Relaxed surfaces of HfCrSbO6 (P42nm)

Miller indices refer to the conventional cell with roughly a = 4.7 Å, c = 9.3 Å. A slab's termination, or an adsorbate's site, needn't be the most stable one. Unless it was free, the lattice is the bulk crystal's, which may come from another functional.

A (110) slab (16 Cr, 16 Hf, 96 O and 16 Sb atoms), relaxed in r2SCAN+U:
144
Lattice="6.641 0 0 0 18.654 0 0 0 27.6199" pbc="T T F"
O 3.321 0.005 7.536
O 3.321 3.043 7.458
O 3.321 6.309 7.489
O 3.321 9.332 7.536
O 3.321 12.37 7.458
O 3.321 15.636 7.489
Hf 3.321 4.723 8.541
Hf 3.321 14.05 8.541
O 1.259 1.602 8.731
Sb 3.321 1.556 8.672
O 5.382 1.602 8.731
O 1.254 7.694 8.687
O 5.387 7.694 8.687
Cr 3.321 7.774 8.671
O 1.259 10.929 8.731
Sb 3.321 10.883 8.672
O 5.382 10.929 8.731
O 1.254 17.021 8.687
O 5.387 17.021 8.687
Cr 3.321 17.101 8.671
O 1.21 4.681 8.761
O 5.431 4.681 8.761
O 1.21 14.008 8.761
O 5.431 14.008 8.761
Hf 0 0.045 8.963
Cr 0 3.117 8.993
Sb 0 6.209 9.005
Hf 0 9.372 8.963
Cr 0 12.444 8.993
Sb 0 15.536 9.005
O 3.321 0.031 10.04
O 3.321 9.358 10.04
O 3.321 3.018 10.083
O 3.321 6.204 10.1
O 3.321 12.345 10.083
O 3.321 15.531 10.1
O 0 3.051 10.892
O 0 6.225 10.919
O 0 9.313 10.916
O 0 12.378 10.892
O 0 15.552 10.919
O 0 18.64 10.916
Hf 3.321 0.001 12.048
Cr 3.321 3.08 12.021
Sb 3.321 6.196 12.035
Hf 3.321 9.328 12.048
Cr 3.321 12.407 12.021
Sb 3.321 15.523 12.035
O 1.974 1.561 12.131
O 4.667 1.561 12.131
O 2.065 4.648 12.148
O 4.576 4.648 12.148
O 2.001 7.702 12.129
O 4.64 7.702 12.129
O 1.974 10.888 12.131
O 4.667 10.888 12.131
O 2.065 13.975 12.148
O 4.576 13.975 12.148
O 2.001 17.029 12.129
O 4.64 17.029 12.129
Sb 0 1.541 12.222
Cr 0 7.749 12.23
Sb 0 10.868 12.222
Cr 0 17.076 12.23
Hf 0 4.664 12.323
Hf 0 13.991 12.323
O 0 9.319 13.427
O 0 18.646 13.427
O 0 3.016 13.523
O 0 12.343 13.523
O 0 6.262 13.554
O 0 15.589 13.554
O 3.321 3.016 14.097
O 3.321 6.262 14.066
O 3.321 12.343 14.097
O 3.321 15.589 14.066
O 3.321 9.319 14.192
O 3.321 18.646 14.192
Hf 3.321 4.664 15.297
Hf 3.321 13.991 15.297
Sb 3.321 1.541 15.398
Cr 3.321 7.749 15.39
Sb 3.321 10.868 15.398
Cr 3.321 17.076 15.39
O 1.346 1.561 15.489
O 5.295 1.561 15.489
O 1.256 4.648 15.472
O 5.385 4.648 15.472
O 1.32 7.702 15.491
O 5.321 7.702 15.491
O 1.346 10.888 15.489
O 5.295 10.888 15.489
O 1.256 13.975 15.472
O 5.385 13.975 15.472
O 1.32 17.029 15.491
O 5.321 17.029 15.491
Hf 0 0.001 15.572
Cr 0 3.08 15.599
Sb 0 6.196 15.585
Hf 0 9.328 15.572
Cr 0 12.407 15.599
Sb 0 15.523 15.585
O 3.321 3.051 16.728
O 3.321 6.225 16.701
O 3.321 9.313 16.704
O 3.321 12.378 16.728
O 3.321 15.552 16.701
O 3.321 18.64 16.704
O 0 3.018 17.536
O 0 6.204 17.519
O 0 12.345 17.536
O 0 15.531 17.519
O 0 0.031 17.58
O 0 9.358 17.58
Cr 3.321 3.117 18.626
Sb 3.321 6.209 18.614
Cr 3.321 12.444 18.626
Sb 3.321 15.536 18.614
Hf 3.321 0.045 18.656
Hf 3.321 9.372 18.656
Sb 0 1.556 18.948
O 2.061 1.602 18.889
O 4.58 1.602 18.889
O 2.111 4.681 18.859
O 4.53 4.681 18.859
O 2.067 7.694 18.933
O 4.574 7.694 18.933
Cr 0 7.774 18.949
Sb 0 10.883 18.948
O 2.061 10.929 18.889
O 4.58 10.929 18.889
O 2.111 14.008 18.859
O 4.53 14.008 18.859
O 2.067 17.021 18.933
O 4.574 17.021 18.933
Cr 0 17.101 18.949
Hf 0 4.723 19.079
Hf 0 14.05 19.079
O 0 0.005 20.084
O 0 6.309 20.131
O 0 9.332 20.084
O 0 15.636 20.131
O 0 3.043 20.162
O 0 12.37 20.162

A (100) slab (12 Cr, 12 Hf, 72 O and 12 Sb atoms), relaxed in r2SCAN+U:
108
Lattice="9.3919 0 0 -4.6959 9.327 0 0 0 28.6195" pbc="T T F"
O -0.655 7.691 7.389
O 4.041 7.691 7.389
O -0.737 1.651 7.483
O 3.959 1.651 7.483
O -0.778 4.679 7.52
O 3.918 4.679 7.52
Hf 4.541 0.068 8.388
Hf 9.237 0.068 8.388
Cr -0.103 3.142 8.467
Cr 4.593 3.142 8.467
Sb -0.094 6.205 8.477
Sb 4.602 6.205 8.477
O 1.022 1.543 9.295
O 5.718 1.543 9.295
O 0.942 4.695 9.295
O 5.638 4.695 9.295
O -3.66 7.678 9.273
O 1.036 7.678 9.273
O -1.406 3.049 9.897
O 3.29 3.049 9.897
O -1.408 6.245 9.91
O 3.288 6.245 9.91
O -1.456 9.308 9.888
O 3.24 9.308 9.888
Sb 2.311 1.536 10.764
Sb 7.007 1.536 10.764
Hf 2.299 4.67 10.816
Hf 6.995 4.67 10.816
Cr -2.387 7.743 10.773
Cr 2.309 7.743 10.773
O -3.261 9.316 11.641
O 1.435 9.316 11.641
O 1.375 3.028 11.694
O 6.071 3.028 11.694
O 1.367 6.247 11.728
O 6.063 6.247 11.728
O 3.712 1.563 12.186
O 8.408 1.563 12.186
O -0.965 7.702 12.226
O 3.731 7.702 12.226
O -0.909 4.661 12.273
O 3.786 4.661 12.273
Hf 4.666 0.006 13.122
Hf 9.362 0.006 13.122
Cr -0.033 3.09 13.133
Cr 4.663 3.09 13.133
Sb -0.032 6.211 13.149
Sb 4.664 6.211 13.149
O 0.865 4.657 14.009
O 5.561 4.657 14.009
O 0.917 1.571 14.056
O 5.613 1.571 14.056
O -3.79 7.705 14.067
O 0.906 7.705 14.067
O -1.442 3.042 14.553
O 3.254 3.042 14.553
O -1.431 6.234 14.564
O 3.265 6.234 14.564
O -1.483 9.321 14.611
O 3.213 9.321 14.611
Sb 2.316 1.547 15.471
Sb 7.012 1.547 15.471
Hf 2.318 4.669 15.497
Hf 7.014 4.669 15.497
Cr -2.381 7.754 15.486
Cr 2.315 7.754 15.486
O -3.257 9.325 16.347
O 1.439 9.325 16.347
O 1.383 3.038 16.393
O 6.078 3.038 16.393
O 1.364 6.226 16.433
O 6.06 6.226 16.433
O 3.715 1.584 16.892
O 8.411 1.584 16.892
O -0.973 7.692 16.926
O 3.723 7.692 16.926
O -0.913 4.653 16.978
O 3.783 4.653 16.978
Hf 4.647 0.006 17.803
Hf 9.343 0.006 17.803
Cr -0.039 3.079 17.847
Cr 4.657 3.079 17.847
Sb -0.037 6.199 17.855
Sb 4.659 6.199 17.855
O 0.94 1.582 18.709
O 5.636 1.582 18.709
O 0.892 4.645 18.731
O 5.588 4.645 18.731
O -3.754 7.713 18.723
O 0.942 7.713 18.723
O 3.29 0.031 19.325
O 7.986 0.031 19.325
O -1.312 3.014 19.347
O 3.384 3.014 19.347
O -1.326 6.207 19.324
O 3.37 6.207 19.324
Sb 2.254 1.542 20.142
Sb 6.95 1.542 20.142
Hf 2.193 4.732 20.232
Hf 6.889 4.732 20.232
Cr -2.451 7.805 20.153
Cr 2.245 7.805 20.153
O 1.57 0.015 21.099
O 6.266 0.015 21.099
O -3.085 6.315 21.137
O 1.611 6.315 21.137
O 1.693 3.027 21.23
O 6.389 3.027 21.23

A (210) slab (20 Cr, 20 Hf, 120 O and 20 Sb atoms), relaxed in r2SCAN+U with the first 72 atoms held:
180
Lattice="14.0446 0 0 1.6566 13.9466 0 0 0 26.1316" pbc="T T F"
Sb 3.384 0.933 11.07
Cr 1.315 3.263 11.07
Hf 13.312 5.568 11.07
Sb 11.235 7.907 11.07
Cr 9.165 10.237 11.07
Hf 7.118 12.541 11.07
O 13.9 2.038 11.705
O 11.831 4.27 11.727
O 9.841 6.631 11.7
O 7.706 9.011 11.705
O 5.637 11.243 11.727
O 3.647 13.604 11.7
O 7.207 2.33 11.925
O 3.132 6.909 11.91
O 15.057 9.303 11.925
O 10.983 13.882 11.91
O 5.202 4.619 11.99
O 13.052 11.593 11.99
Sb 11.977 2.328 12.12
Cr 9.907 4.658 12.12
Hf 7.86 6.963 12.12
Sb 5.783 9.301 12.12
Cr 3.713 11.631 12.12
Hf 1.666 13.936 12.12
O 4.687 0.092 12.316
O 2.65 2.353 12.251
O 0.62 4.678 12.331
O 12.538 7.065 12.316
O 10.501 9.326 12.251
O 8.471 11.651 12.331
O 12.038 0.384 12.536
O 10.066 2.702 12.514
O 7.956 4.956 12.541
O 5.844 7.357 12.536
O 3.872 9.675 12.514
O 1.762 11.929 12.541
Hf 8.602 1.384 13.171
Sb 6.525 3.723 13.171
Cr 4.455 6.053 13.171
Hf 2.408 8.357 13.171
Sb 14.375 10.696 13.171
Cr 12.306 13.026 13.171
O 7.12 0.086 13.827
O 5.131 2.447 13.8
O 2.996 4.827 13.805
O 0.926 7.059 13.827
O 12.982 9.42 13.8
O 10.846 11.8 13.805
O 12.466 2.725 14.01
O 10.347 5.119 14.025
O 6.272 9.698 14.01
O 4.153 12.092 14.025
O 0.492 0.435 14.09
O 8.342 7.409 14.09
Cr 5.197 0.474 14.221
Hf 3.15 2.779 14.221
Sb 1.072 5.117 14.221
Cr 13.047 7.447 14.221
Hf 11 9.752 14.221
Sb 8.923 12.091 14.221
O 9.955 0.494 14.431
O 7.827 2.881 14.416
O 5.79 5.142 14.351
O 3.761 7.467 14.431
O 1.633 9.854 14.416
O 13.641 12.115 14.351
O 3.246 0.772 14.641
O 1.134 3.173 14.636
O 13.206 5.491 14.614
O 11.096 7.745 14.641
O 8.984 10.146 14.636
O 7.012 12.465 14.614
O 1.29 3.331 7.252
O 9.141 10.305 7.253
O 3.523 0.913 7.372
O 11.373 7.887 7.371
O 13.395 5.615 7.452
O 7.2 12.587 7.452
O 8.769 3.73 7.746
O 2.575 10.703 7.746
O 10.967 1.289 7.781
O 4.773 8.262 7.781
Hf 1.76 1.451 7.919
O 6.674 5.963 7.863
Hf 9.611 8.425 7.92
O 14.525 12.937 7.863
Sb 13.597 3.757 7.97
Cr 11.586 6.093 7.968
Sb 7.402 10.73 7.97
Cr 5.392 13.066 7.969
O 13.595 1.762 8.206
O 11.65 4.076 8.24
O 9.523 6.394 8.223
O 7.401 8.734 8.204
O 5.456 11.048 8.24
O 3.329 13.367 8.223
Cr 12.221 0.481 8.82
Hf 10.174 2.757 8.787
Cr 6.027 7.454 8.819
Hf 3.979 9.73 8.787
Sb 8.127 5.145 8.882
Sb 1.933 12.118 8.881
O 4.455 6.155 9.438
O 12.305 13.129 9.438
O 8.621 1.405 9.505
O 6.667 3.712 9.527
O 2.427 8.378 9.505
O 14.517 10.685 9.526
O 14.081 4.12 9.833
O 11.952 6.546 9.819
O 7.886 11.093 9.833
O 5.757 13.519 9.819
O 2.102 1.867 9.851
O 9.953 8.84 9.851
Cr 6.799 1.863 10.1
Hf 4.856 4.239 10.078
Sb 2.665 6.532 10.088
Cr 14.65 8.836 10.1
Hf 12.706 11.213 10.078
Sb 10.515 13.505 10.088
O 9.376 4.274 10.221
O 7.326 6.468 10.191
O 3.182 11.247 10.22
O 15.176 13.441 10.191
O 11.482 1.863 10.256
O 2.702 4.56 10.282
O 5.289 8.837 10.255
O 10.553 11.534 10.282
O 4.798 2.201 10.359
O 14.786 6.855 10.351
O 12.648 9.174 10.359
O 8.591 13.828 10.351
Sb 9.705 6.522 15.333
Sb 3.511 13.495 15.333
Cr 13.844 1.888 15.359
Hf 11.839 4.183 15.433
Cr 7.65 8.861 15.359
Hf 5.645 11.156 15.433
O 8.265 5.151 16.019
O 2.071 12.124 16.019
O 12.309 0.619 16.126
O 5.625 0.949 16.11
O 10.269 2.808 16.098
O 3.773 3.302 16.106
O 1.581 5.552 16.082
O 6.114 7.593 16.126
O 13.475 7.922 16.11
O 4.075 9.781 16.098
O 11.623 10.275 16.106
O 9.431 12.526 16.082
Hf 6.362 5.559 16.199
Hf 14.212 12.532 16.199
Sb 10.384 0.887 16.268
Cr 8.348 3.209 16.328
Sb 4.19 7.861 16.268
Cr 2.154 10.182 16.328
O 1.049 0.896 16.474
O 13.142 3.241 16.489
O 10.954 5.639 16.516
O 8.9 7.869 16.474
O 6.948 10.214 16.489
O 4.76 12.612 16.516
O 4.345 6.005 16.949
O 12.196 12.978 16.949
O 8.561 1.262 16.969
O 6.465 3.653 16.974
O 2.367 8.235 16.969
O 14.315 10.626 16.974
Sb 5.01 2.369 17.392
Cr 2.966 4.65 17.394
Sb 12.86 9.342 17.392
Cr 10.817 11.623 17.393
Hf 0.916 6.91 17.514
Hf 8.766 13.883 17.513
O 5.962 1.216 18.602
O 3.988 3.508 18.556
O 1.965 5.73 18.579
O 13.812 8.189 18.602
O 11.839 10.482 18.556
O 9.816 12.703 18.579
